Relaxed surfaces of Mg2RuFeO6 (R3)

Miller indices refer to the conventional cell with roughly a = 5.1 Å, c = 13.7 Å. A slab's termination, or an adsorbate's site, needn't be the most stable one. Unless it was free, the lattice is the bulk crystal's, which may come from another functional.

A (0001) slab (3 Fe, 6 Mg, 18 O and 3 Ru atoms, net moment 6.3 μB), relaxed in r2SCAN+U with the first 10 atoms held:
30
Lattice="5.0907 0 0 -2.5453 4.4087 0 0 0 27.4589" pbc="T T F"
Fe 0 2.939 11.771
O -0.702 1.356 12.63
O 1.722 3.123 12.63
O -1.02 4.338 12.63
Mg 2.545 1.47 13.439
Ru 0 0 13.937
O 3.436 0.174 14.88
O 0.978 1.346 14.88
O 3.222 2.889 14.88
Mg 0 2.939 15.688
Fe 0 0 7.7
O 1.766 0.116 8.029
O 4.107 1.471 8.029
O 1.763 2.821 8.029
Mg 0 2.939 8.952
Ru 2.545 1.47 9.269
O 0.894 1.597 10.255
O -1.609 2.836 10.255
O 0.715 4.384 10.255
Mg 0 0 11.171
Fe 2.545 1.47 16.359
O -0.832 1.62 17.2
O 1.559 2.878 17.2
O -0.726 4.319 17.2
Mg 0 0 18.194
Ru 0 2.939 18.499
O 0.663 1.488 19.458
O -1.588 3.09 19.458
O 0.925 4.239 19.458
Mg 2.545 1.47 19.701

A (10-14) slab (4 Fe, 8 Mg, 24 O and 4 Ru atoms, net moment 8.4 μB), relaxed in r2SCAN+U with the first 18 atoms held:
40
Lattice="5.0907 0 0 0 7.4404 0 0 0 25.1734" pbc="T T F"
O 4.267 0.127 10.6
O 0.891 3.835 10.631
Mg 0 1.928 10.975
Mg 0 5.629 11
Fe 2.545 7.186 11.392
Ru 2.545 3.395 11.482
O 1.843 1.522 11.683
O 3.222 5.174 11.67
O 4.071 2.649 12.558
O 0.978 6.392 12.615
O 1.722 3.61 13.303
O 3.436 7.318 13.334
Mg 2.545 1.672 13.703
Mg 2.545 5.411 13.678
Fe 0 3.228 14.094
Ru 0 6.878 14.185
O 0.676 1.216 14.372
O 4.389 5.005 14.386
O 1 6.932 7.291
O 3.466 0.394 7.941
O 1.865 3.976 7.88
Mg 2.521 5.886 8.2
Mg 2.499 2.086 8.369
Ru 5.075 7.341 8.701
Fe 0.29 3.776 8.774
O 0.614 1.77 8.9
O 4.398 5.427 8.862
O 3.499 2.924 9.925
O 1.533 6.585 9.868
O 3.514 2.41 15.319
O 1.508 6.109 15.273
O 0.861 3.358 16.105
O 4.366 7.076 16.122
Mg 4.959 5.037 16.323
Mg 0.07 1.499 16.435
Fe 2.602 6.723 16.658
Ru 2.657 2.877 16.91
O 1.904 0.995 17.089
O 3.089 4.829 17.136
O 4.043 2.359 17.927

A (10-17) slab (6 Fe, 12 Mg, 36 O and 6 Ru atoms, net moment 12.8 μB), relaxed in r2SCAN+U with the first 24 atoms held:
60
Lattice="5.0907 0 0 -2.5453 11.2528 0 0 0 25.9855" pbc="T T F"
O 1.843 2.202 11.049
Fe 2.545 0.407 11.193
Mg 2.545 10.055 11.187
O -1.655 8.225 11.259
O 4.071 3.507 11.627
O 0.676 9.774 11.946
O 1.722 4.618 12.12
Mg 2.545 6.457 12.051
Ru 0 8.002 12.191
O -1.567 11.184 12.571
O -0.702 6.233 12.836
O 3.436 1.002 13.046
Mg 2.545 2.833 12.974
Fe 0 4.437 12.98
O 1.526 7.537 13.414
O 0.676 2.551 13.733
Mg 0 10.487 13.838
O -0.824 8.648 13.907
Ru 0 0.78 13.978
O 3.523 3.962 14.358
O 1.843 10.263 14.623
O 0.891 5.033 14.833
Mg 0 6.863 14.761
Fe 2.545 8.468 14.767
O -1.495 10.27 7.285
O 0.969 11.231 7.682
Mg 2.607 1.61 8.164
O 0.698 1.558 8.327
Mg 0.025 9.505 8.43
O -0.675 7.626 8.55
Ru -2.485 11.047 8.526
O 3.428 3.147 8.989
O 1.868 9.25 9.199
O 0.922 4.278 9.481
Mg -0.037 5.983 9.502
Fe 2.846 7.674 9.483
O -0.99 10.65 9.869
Mg -0.019 2.476 10.049
O 3.169 5.78 10.099
O 4.22 0.573 10.29
Ru 2.508 3.964 10.397
O 0.959 7.149 10.813
O 1.503 0.295 15.206
Mg 0.032 3.285 15.576
O 3.234 6.579 15.576
O 4.352 1.433 15.788
Ru 2.556 4.765 15.831
O 0.918 8.023 16.16
Fe 2.58 1.254 16.389
O 1.846 2.966 16.414
Mg 2.385 10.809 16.481
O -1.714 9.151 16.659
O -0.956 4.348 16.972
O 0.525 10.853 17.349
Mg 2.544 7.453 17.423
O 1.747 5.585 17.504
Ru 0.072 8.938 17.567
Fe -0.015 5.592 17.885
O -0.737 7.232 18.22
O 1.456 8.655 18.681

A (01-12) slab (3 Fe, 6 Mg, 18 O and 3 Ru atoms, net moment 6.2 μB), relaxed in r2SCAN+U with the first 10 atoms held:
30
Lattice="5.0907 0 0 0 5.4263 0 0 0 24.1229" pbc="T T F"
O 0.676 5.274 10.916
O 1.843 2.554 10.986
Mg 2.545 0.555 11.311
Mg 0 3.294 11.328
O 4.071 1.781 12.185
O 3.523 4.439 12.213
Ru 2.545 2.917 12.834
Fe 0 0.301 12.896
O 1.722 1.123 13.207
O 0.891 3.804 13.198
O 3.18 2.201 7.374
O 4.331 4.903 7.365
Mg 2.566 0.321 7.698
Mg 4.963 2.952 7.687
O 0.927 1.397 8.444
O 1.48 4.169 8.384
Fe 2.547 2.678 9.074
Ru 5.029 5.291 9.08
O 3.41 0.743 9.559
O 4.239 3.501 9.568
O 4.309 0.135 14.73
O 3.265 2.864 14.663
Mg 0.056 3.532 15.021
Mg 2.421 0.87 15.07
O 0.963 2.032 16.013
O 1.461 4.769 15.998
Ru 4.91 0.491 16.488
Fe 2.617 3.275 16.452
O 3.457 1.554 16.972
O 4.126 4.284 17.009
